Relaxed structures: Im-3m W(100) on R-3m Ba3V2O8(01-12)

9 cells of W(100) on 2 of Ba3V2O8(01-12), with [031] along [20-2-1]; the film is strained by +3.1% and −2.7% in the plane and +0.1% along its normal. The learned potential PET-MAD placed the film on the substrate, for up to three pairs of terminations. DFT then relaxed up to 6 Å on each side of the interface, with the rest of the substrate held and the rest of the film rigid, and the same atoms of each slab alone.

The interface (Ba24O64V16W72), relaxed in r2SCAN+rVV10:
176
Lattice="5.7508 7.8337 0 -5.7508 7.8337 0 0 0 44.8" pbc="T T F"
O -0.013 6.183 7.151
O -0.013 14.017 7.151
Ba -2.883 5.485 7.72
Ba 2.868 5.485 7.72
O -0.033 1.034 7.96
O -0.033 8.868 7.96
V -0.01 7.279 8.442
V -0.01 15.112 8.442
O 1.462 3.849 9.252
O -1.462 3.852 9.256
O -1.462 11.685 9.256
O 1.462 11.683 9.252
O -4.303 7.022 9.389
O -1.448 7.007 9.411
O 1.448 7.022 9.389
O 4.303 7.007 9.411
Ba -2.868 9.367 9.481
Ba 2.883 9.367 9.481
V 0 3.64 10.128
V 0 11.474 10.128
O 0.001 2.114 10.887
O 0.001 9.947 10.887
Ba -2.874 5.387 11.236
Ba 2.877 5.387 11.236
O 0 4.824 11.376
O 0 12.658 11.376
O -2.877 8.113 11.807
O 2.874 8.113 11.807
Ba 0.001 7.557 11.965
Ba 0.001 15.391 11.965
O -2.874 10.846 12.305
O 2.877 10.846 12.305
V -2.875 9.316 13.03
V 2.875 9.316 13.03
O -4.274 5.928 13.724
O -1.476 5.928 13.724
O 1.476 5.928 13.724
O 4.274 5.927 13.724
Ba 0 3.612 13.867
Ba 0 11.446 13.867
O -4.274 9.13 14.009
O -1.476 9.13 14.009
O 1.476 9.13 14.009
O 4.275 9.13 14.009
V -2.875 5.742 14.703
V 2.875 5.742 14.703
O -2.875 4.199 15.425
O 2.875 4.199 15.425
Ba 0 7.494 15.716
Ba 0 15.327 15.716
O -2.875 6.955 15.919
O 2.875 6.955 15.919
O 0 2.38 16.325
O 0 10.214 16.325
Ba -2.875 9.675 16.528
Ba 2.875 9.675 16.528
O 0 5.136 16.819
O 0 12.97 16.819
V 0 3.593 17.541
V 0 11.427 17.541
O -4.352 8.038 18.235
O -1.399 8.038 18.235
O 1.399 8.038 18.235
O 4.352 8.038 18.235
Ba -2.875 5.723 18.377
Ba 2.875 5.723 18.377
O -1.399 3.407 18.52
O 1.399 3.407 18.52
O -1.399 11.241 18.52
O 1.399 11.241 18.52
V 0 0.019 19.214
V 0 7.852 19.214
O 0.026 6.27 19.819
O -0.017 14.122 19.856
Ba 2.895 9.505 20.276
Ba -2.882 9.528 20.38
O -0.019 1.189 20.488
O 0.047 9.01 20.507
O -2.964 4.314 20.808
O 2.841 4.396 20.787
Ba 0.027 3.964 20.898
Ba -0.088 11.798 20.911
O -2.744 7.069 21.071
O 2.863 7.132 21.294
V -2.879 5.609 21.935
V 2.841 5.596 22.027
O -1.434 5.362 22.8
O 1.409 13.41 22.811
O 1.385 5.387 22.886
Ba 5.572 7.703 22.949
O -1.453 13.225 22.884
Ba -0.11 7.642 22.996
O -4.16 9.804 23.024
O -1.4 10.091 22.991
O 3.724 9.597 23.068
V -2.765 9.743 24.045
Ba -0.116 3.721 24.353
Ba 0.232 11.76 24.364
O -2.337 8.01 24.478
V 2.909 9.502 24.595
O 1.09 9.221 24.817
O 2.869 11.313 24.872
O 3.487 7.803 25.215
O -2.791 11.23 25.154
W -2.314 7.837 26.41
W 1.833 2.498 26.736
W 2.406 6.927 26.675
W 4.774 8.694 26.671
W -0.284 5.656 26.832
W -4.642 6.389 26.817
W 0.419 9.437 26.766
W 2.97 11.404 26.811
W -1.876 12.236 26.77
W -0.58 3.106 28.196
W 2.6 9.201 28.225
W -1.823 10.007 28.245
W 0.685 11.807 28.163
W 1.931 4.823 28.269
W -2.495 5.736 28.258
W 4.545 6.569 28.252
W 0.067 7.505 28.34
W -4.413 8.328 28.314
W 4.843 8.767 29.846
W -1.527 12.234 29.847
W 1.652 2.668 29.864
W -0.276 5.268 29.885
W 2.325 7.005 29.861
W -2.187 7.89 29.878
W 0.389 9.664 29.881
W 2.932 11.375 29.864
W 1.021 13.966 29.859
W -0.584 3.098 31.413
W 1.978 4.834 31.415
W -2.501 5.707 31.427
W 4.538 6.578 31.419
W 0.066 7.456 31.432
W -4.426 8.322 31.428
W 2.615 9.196 31.406
W -1.862 10.067 31.42
W 0.693 11.81 31.411
W 1.657 2.665 33.013
W -0.26 5.276 33.013
W 2.296 7.017 33.013
W -2.177 7.888 33.013
W 4.851 8.758 33.013
W 0.379 9.628 33.013
W 2.934 11.369 33.013
W -1.538 12.24 33.013
W 1.018 13.98 33.013
W -0.579 3.101 34.556
W 1.977 4.841 34.556
W -2.496 5.712 34.556
W 4.533 6.582 34.556
W 0.06 7.453 34.556
W -4.413 8.323 34.556
W 2.616 9.194 34.556
W -1.857 10.064 34.556
W 0.699 11.805 34.556
W 1.66 2.666 36.205
W -0.257 5.277 36.205
W 2.299 7.018 36.205
W -2.174 7.888 36.205
W 4.855 8.759 36.205
W 0.382 9.629 36.205
W 2.938 11.37 36.205
W -1.535 12.241 36.205
W 1.021 13.981 36.205
W -0.57 3.1 37.599
W 1.986 4.841 37.599
W -2.487 5.712 37.599
W 4.542 6.582 37.599
W 0.069 7.453 37.599
W -4.404 8.323 37.599
W 2.625 9.193 37.599
W -1.848 10.064 37.599
W 0.708 11.805 37.599

The strained slab of Im-3m W(100) alone (W72), relaxed in r2SCAN+rVV10:
72
Lattice="5.7508 7.8337 0 -5.7508 7.8337 0 0 0 24" pbc="T T F"
W 1.808 2.562 6.648
W -0.476 5.304 6.608
W 2.576 6.87 6.608
W -1.903 7.726 6.625
W 4.612 8.796 6.609
W 0.29 9.606 6.647
W 3.239 11.212 6.609
W -1.743 12.284 6.625
W 1.049 13.918 6.663
W -4.372 8.245 8.038
W 0.72 11.761 8.038
W -0.507 3.036 8.083
W 1.976 4.773 8.083
W -2.506 5.655 8.078
W 4.604 6.519 8.079
W 0.124 7.399 8.085
W 2.607 9.137 8.083
W -1.826 10.003 8.056
W 1.695 2.595 9.699
W -0.242 5.225 9.681
W 2.341 6.947 9.682
W -2.142 7.828 9.664
W 4.882 8.705 9.662
W 0.405 9.578 9.699
W 2.968 11.301 9.662
W -1.509 12.179 9.664
W 1.049 13.92 9.712
W -0.543 3.037 11.241
W 2.007 4.778 11.243
W -2.47 5.65 11.239
W 4.569 6.523 11.24
W 0.091 7.394 11.243
W -4.384 8.261 11.239
W 2.641 9.135 11.241
W -1.826 10.003 11.236
W 0.731 11.745 11.239
W 1.688 2.605 12.834
W -0.229 5.216 12.834
W 2.327 6.957 12.834
W -2.146 7.827 12.834
W 4.883 8.697 12.834
W 0.41 9.568 12.834
W 2.966 11.309 12.834
W -1.507 12.179 12.834
W 1.049 13.92 12.834
W -0.547 3.04 14.377
W 2.009 4.781 14.377
W -2.464 5.652 14.377
W 4.564 6.522 14.377
W 0.092 7.392 14.377
W -4.381 8.263 14.377
W 2.647 9.133 14.377
W -1.825 10.004 14.377
W 0.731 11.744 14.377
W 1.692 2.606 16.026
W -0.225 5.217 16.026
W 2.331 6.958 16.026
W -2.142 7.828 16.026
W 4.886 8.698 16.026
W 0.414 9.569 16.026
W 2.97 11.31 16.026
W -1.503 12.18 16.026
W 1.053 13.921 16.026
W -0.538 3.04 17.42
W 2.017 4.781 17.42
W -2.455 5.651 17.42
W 4.573 6.522 17.42
W 0.1 7.392 17.42
W -4.372 8.263 17.42
W 2.656 9.133 17.42
W -1.816 10.003 17.42
W 0.739 11.744 17.42
